Relaxed surfaces of Zn2Pt3O8 (P4332)

Miller indices refer to the conventional cell with roughly a = 8.5 Å. A slab's termination, or an adsorbate's site, needn't be the most stable one. Unless it was free, the lattice is the bulk crystal's, which may come from another functional.

A (111) slab (96 O, 36 Pt and 24 Zn atoms), relaxed in r2SCAN with the first 63 atoms held:
156
Lattice="11.9922 0 0 5.9961 10.3856 0 0 0 28.9074" pbc="T T F"
Zn 2.998 1.71 11.401
Zn 9.012 1.741 11.401
Zn 5.978 6.934 11.401
Zn 11.992 6.924 11.372
Pt 5.92 0 12.006
Pt 9.032 5.127 12.006
Pt 3.036 5.258 12.006
Zn 5.996 3.462 12.64
Zn 11.974 3.451 12.61
Zn 15.008 8.644 12.61
Zn 8.994 8.676 12.61
O 6.057 1.611 13.213
O 4.363 4.335 13.213
O 7.569 4.44 13.213
O 10.437 4.45 13.242
O 14.912 6.814 13.242
O 10.628 9.507 13.242
O 8.976 1.651 13.337
O 12.01 1.656 13.341
O 2.937 1.787 13.337
O 13.658 4.424 13.298
O 8.994 6.731 13.298
O 6.075 6.948 13.337
O 7.421 9.542 13.341
O 13.324 9.617 13.298
O 16.545 9.573 13.341
O 11.992 6.924 13.434
Pt 1.537 0.844 14.392
Pt 10.493 0.909 14.392
Pt 5.958 8.633 14.392
Pt 7.457 0.931 14.454
Pt 3.074 3.462 14.454
Pt 7.457 5.993 14.454
Pt 10.493 6.014 14.516
Pt 13.529 6.08 14.516
Pt 11.954 8.677 14.516
O 0 0 15.473
O 8.994 0.193 15.609
O 1.666 2.5 15.609
O 14.93 5.137 15.57
O 8.976 5.273 15.57
O 12.01 5.268 15.566
O 7.328 7.693 15.609
O 10.549 7.736 15.566
O 13.418 7.767 15.566
O 12.071 10.361 15.57
O 2.919 0.11 15.665
O 7.569 2.484 15.694
O 10.437 2.473 15.665
O 4.363 2.589 15.694
O 6.057 5.313 15.694
O 4.631 7.802 15.665
Zn 5.996 3.462 16.267
Zn 11.974 3.472 16.297
Zn 14.99 8.634 16.297
Zn 9.012 8.665 16.297
Pt 3.036 1.665 16.902
Pt 9.032 1.797 16.902
Pt 5.92 6.924 16.902
Zn 0 0 17.536
Zn 9.012 5.182 17.506
Zn 14.99 5.214 17.506
Zn 11.974 10.375 17.506
O 12.866 5.551 7.972
Zn 11.561 6.785 8.121
Pt 14.525 6.787 8.135
O 13.255 8.172 8.115
Zn 2.979 1.672 8.311
Zn 9.099 1.789 8.282
O 10.705 2.637 8.329
Zn 5.89 6.995 8.342
O 16.219 7.861 8.324
O 8.752 10.255 8.322
O 6.068 0.114 8.433
O 7.414 2.649 8.442
O 4.607 2.65 8.448
O 13.384 2.731 8.414
O 3.174 4.966 8.366
O 10.217 7.863 8.416
O 6.024 5.09 8.474
O 8.851 5.334 8.468
O 7.551 7.856 8.48
O 14.897 10.284 8.463
O 11.934 0.015 8.55
Pt 5.983 1.708 9.514
Pt 11.962 1.814 9.519
Pt 7.559 4.32 9.521
Pt 13.53 4.4 9.485
Pt 13.377 9.512 9.485
Pt 16.379 9.488 9.544
Pt 4.555 4.326 9.556
Pt 8.977 6.956 9.556
Pt 7.485 9.551 9.553
O 10.515 0.852 10.548
O 5.925 8.668 10.549
O 1.457 0.886 10.568
O 6.035 3.447 10.645
O 12.115 3.497 10.608
O 14.889 8.747 10.646
O 7.336 0.782 10.749
O 8.819 8.62 10.684
O 4.647 0.89 10.773
O 3.001 3.617 10.754
O 8.938 3.578 10.773
O 4.449 5.918 10.773
O 7.617 5.932 10.768
O 13.583 5.96 10.805
O 10.331 6.097 10.795
O 12.027 8.788 10.794
O 10.333 0.844 18.068
O 1.607 0.949 18.104
O 4.442 0.988 18.135
O 7.602 0.963 18.139
O 3.068 3.31 18.136
O 8.949 3.347 18.144
O 7.333 6.107 18.132
O 4.637 6.066 18.161
O 5.979 8.498 18.233
O 12.189 3.409 18.272
O 6.042 3.459 18.272
O 8.945 8.478 18.265
O 14.967 8.684 18.296
O 10.53 5.978 18.436
O 13.435 6.048 18.374
O 11.935 8.657 18.415
Pt 8.996 0.022 19.36
Pt 1.609 2.524 19.404
Pt 4.565 2.567 19.369
Pt 7.547 2.615 19.381
Pt 12.029 5.037 19.425
Pt 5.991 5.188 19.384
Pt 7.468 7.731 19.43
Pt 10.424 7.759 19.398
Pt 13.499 7.784 19.385
Zn 16.59 8.135 19.993
O 6.037 1.806 20.447
O 7.445 4.277 20.45
O 8.967 6.877 20.44
O 11.985 6.872 20.417
O 8.855 1.661 20.513
O 3.167 1.9 20.548
O 4.644 4.243 20.482
O 13.496 4.189 20.485
Zn 9.244 4.971 20.545
O 6.024 6.831 20.466
O 15.01 7.122 20.501
O 13.593 9.477 20.471
Zn 11.873 10.272 20.531
O 10.775 3.886 20.61
Zn 15.032 5.288 20.599
O 10.19 9.43 20.597
O 16.512 10.063 20.556
Pt 2.464 0.078 20.747
Pt 10.825 1.764 20.681
O 12.733 1.496 20.805
O 7.305 9.038 20.808

A (110) slab (64 O, 24 Pt and 16 Zn atoms), relaxed in r2SCAN with the first 40 atoms held:
104
Lattice="8.4798 0 0 0 11.9922 0 0 0 26.2122" pbc="T T F"
O 5.217 4.571 11.528
O 5.192 7.439 11.546
O 1.168 7.551 11.546
O 1.142 10.419 11.528
Zn 0.013 0 11.625
O 5.303 1.365 11.589
O 1.057 1.633 11.589
Zn 6.347 2.998 11.625
O 1.178 4.33 11.607
Pt 3.234 4.459 11.645
Zn 8.467 6.014 11.607
Zn 6.373 8.976 11.607
Pt 3.126 10.531 11.645
O 5.182 10.66 11.607
Pt 3.18 7.495 11.683
O 3.176 5.978 12.972
O 3.183 9.012 12.972
Pt 5.3 0.076 13.106
Pt 1.06 2.922 13.106
O 3.072 3.059 13.05
O 3.288 11.932 13.05
O 7.527 3.059 13.162
O 7.423 5.978 13.24
O 7.416 9.012 13.24
O 7.312 11.932 13.162
Pt 7.42 7.495 14.529
Zn 2.107 0 14.587
O 5.296 1.365 14.623
O 1.063 1.633 14.623
Zn 4.253 2.998 14.587
O 0.942 4.33 14.605
Pt 7.366 4.459 14.567
Zn 2.133 6.014 14.605
Zn 4.227 8.976 14.605
Pt 7.473 10.531 14.567
O 5.418 10.66 14.605
O 5.382 4.571 14.684
O 5.408 7.439 14.666
O 0.952 7.551 14.666
O 0.978 10.419 14.684
O 7.62 5.783 7.111
O 7.471 9.261 7.085
O 7.482 0.018 7.275
O 7.36 3.014 7.274
Pt 8.041 7.541 7.313
Pt 7.417 1.515 8.512
Pt 7.47 4.524 8.528
O 1.109 7.691 8.536
Pt 7.372 10.507 8.531
O 5.397 1.389 8.622
O 0.961 1.634 8.611
O 1.021 4.385 8.64
O 5.241 7.285 8.584
O 5.338 10.65 8.612
O 5.48 4.632 8.656
O 0.891 10.388 8.674
Zn 1.814 0.007 9.002
Zn 4.571 3.029 9.021
Zn 1.846 6.019 9.002
Zn 4.681 8.942 8.986
O 7.535 3.039 9.964
O 7.35 5.949 10.01
O 7.488 9.064 10.008
O 7.298 11.98 9.971
Pt 5.255 0.039 10.067
Pt 1.101 2.971 10.07
Pt 5.366 6.037 10.087
Pt 0.988 8.986 10.103
O 3.091 3.072 10.192
O 3.266 11.93 10.199
O 3.3 5.993 10.274
O 3.065 9.009 10.275
O 7.305 5.982 15.937
O 7.54 8.997 15.938
O 7.506 3.061 16.013
O 7.331 11.919 16.02
Pt 5.341 0.027 16.142
Pt 1.015 2.959 16.145
Pt 5.228 6.004 16.109
Pt 1.126 8.954 16.125
O 3.058 3.011 16.241
O 3.248 5.927 16.204
O 3.11 9.041 16.202
O 3.295 11.951 16.249
Zn 6.054 2.991 17.21
Zn 0.442 6.048 17.226
Zn 6.086 8.972 17.21
Zn 0.331 11.961 17.191
O 5.131 4.602 17.538
O 5.201 1.364 17.601
O 1.157 1.609 17.591
O 1.098 4.34 17.601
O 1.002 7.705 17.628
O 1.24 10.358 17.557
O 5.261 10.605 17.572
Pt 3.177 1.483 17.701
Pt 3.133 4.484 17.681
O 5.349 7.3 17.677
Pt 3.23 10.467 17.684
O 3.242 2.98 18.937
Pt 3.801 7.449 18.899
O 3.12 11.977 18.939
O 3.231 5.729 19.127
O 3.38 9.207 19.101

A (111) slab (96 O, 36 Pt and 24 Zn atoms), relaxed in r2SCAN with the first 59 atoms held:
156
Lattice="11.9922 0 0 5.9961 10.3856 0 0 0 28.3028" pbc="T T F"
Zn 2.998 1.71 11.401
Zn 9.012 1.741 11.401
Zn 5.978 6.934 11.401
Zn 11.992 6.924 11.372
Pt 5.92 0 12.006
Pt 9.032 5.127 12.006
Pt 3.036 5.258 12.006
Zn 5.996 3.462 12.64
Zn 11.974 3.451 12.61
Zn 15.008 8.644 12.61
Zn 8.994 8.676 12.61
O 6.057 1.611 13.213
O 4.363 4.335 13.213
O 7.569 4.44 13.213
O 10.437 4.45 13.242
O 14.912 6.814 13.242
O 10.628 9.507 13.242
O 8.976 1.651 13.337
O 12.01 1.656 13.341
O 2.937 1.787 13.337
O 13.658 4.424 13.298
O 8.994 6.731 13.298
O 6.075 6.948 13.337
O 7.421 9.542 13.341
O 13.324 9.617 13.298
O 16.545 9.573 13.341
O 11.992 6.924 13.434
Pt 1.537 0.844 14.392
Pt 10.493 0.909 14.392
Pt 5.958 8.633 14.392
Pt 7.457 0.931 14.454
Pt 3.074 3.462 14.454
Pt 7.457 5.993 14.454
Pt 10.493 6.014 14.516
Pt 13.529 6.08 14.516
Pt 11.954 8.677 14.516
O 0 0 15.473
O 8.994 0.193 15.609
O 1.666 2.5 15.609
O 14.93 5.137 15.57
O 8.976 5.273 15.57
O 12.01 5.268 15.566
O 7.328 7.693 15.609
O 10.549 7.736 15.566
O 13.418 7.767 15.566
O 12.071 10.361 15.57
O 2.919 0.11 15.665
O 7.569 2.484 15.694
O 10.437 2.473 15.665
O 4.363 2.589 15.694
O 6.057 5.313 15.694
O 4.631 7.802 15.665
Zn 5.996 3.462 16.267
Zn 11.974 3.472 16.297
Zn 14.99 8.634 16.297
Zn 9.012 8.665 16.297
Pt 3.036 1.665 16.902
Pt 9.032 1.797 16.902
Pt 5.92 6.924 16.902
Pt 10.649 4.881 8.023
O 12.673 5.278 7.991
Pt 14.433 6.782 8.023
O 10.226 7.157 7.991
O 13.077 8.336 7.991
Pt 10.894 9.108 8.023
O 10.726 2.866 8.236
O 16.139 7.856 8.236
O 9.111 10.049 8.236
O 6.097 0.237 8.303
Zn 3.039 1.522 8.345
Zn 9.155 1.871 8.345
O 3.153 4.987 8.303
O 8.738 5.161 8.303
Zn 5.795 6.993 8.345
O 0 0 8.424
O 7.393 2.645 8.448
O 4.59 2.661 8.448
O 13.511 2.656 8.381
O 6.005 5.08 8.448
O 7.537 7.742 8.381
O 14.929 10.373 8.381
Zn 11.992 6.924 8.902
Pt 12.039 1.811 9.443
Pt 7.541 9.44 9.443
Pt 16.397 9.52 9.443
Pt 5.955 1.75 9.534
Pt 7.499 4.282 9.534
Pt 13.606 4.328 9.464
Pt 4.534 4.353 9.534
Pt 8.937 6.824 9.464
Pt 13.433 9.62 9.464
O 1.535 0.831 10.419
O 10.505 0.914 10.419
O 5.948 8.641 10.419
O 12.195 3.443 10.608
O 8.877 8.489 10.608
O 14.905 8.839 10.608
O 5.996 3.462 10.671
O 7.341 0.817 10.763
O 4.626 0.868 10.762
O 3.033 3.62 10.763
O 8.927 3.572 10.762
O 4.435 5.945 10.762
O 7.614 5.949 10.763
O 13.555 5.925 10.759
O 10.346 6.07 10.759
O 12.076 8.777 10.759
Zn 0 0 17.534
Zn 9.024 5.198 17.5
Zn 14.971 5.217 17.5
Zn 11.981 10.357 17.5
O 10.357 0.874 18.098
O 1.574 0.979 18.098
O 4.444 0.999 18.125
O 8.905 3.349 18.125
O 4.64 6.038 18.125
O 6.057 8.533 18.098
O 7.641 0.969 18.162
O 3.014 3.284 18.162
O 12.1 3.488 18.238
O 7.333 6.133 18.162
O 8.963 8.548 18.238
O 14.914 8.735 18.238
O 5.996 3.462 18.295
O 10.524 6.078 18.304
O 13.459 6.075 18.304
O 11.994 8.618 18.304
Pt 11.961 5.144 19.333
Pt 10.467 7.841 19.333
Pt 13.549 7.786 19.333
Pt 9.07 0.014 19.386
Pt 1.473 2.524 19.386
Pt 4.484 2.561 19.389
Pt 7.533 2.603 19.389
Pt 5.972 5.222 19.389
Pt 7.445 7.848 19.386
O 11.992 6.924 20.313
O 8.851 1.64 20.441
O 2.991 1.9 20.441
O 13.377 4.222 20.414
O 6.147 6.845 20.441
O 8.96 7.075 20.414
O 13.639 9.474 20.414
O 6.005 1.835 20.457
O 4.583 4.268 20.457
O 7.4 4.283 20.457
O 10.697 4.37 20.533
O 14.852 7.079 20.533
O 10.428 9.323 20.533
Zn 0 0 20.627
O 12.192 1.801 20.572
Zn 9.068 5.181 20.604
Zn 14.964 5.262 20.604
O 7.456 9.312 20.572
O 16.329 9.658 20.572
Zn 11.945 10.328 20.604
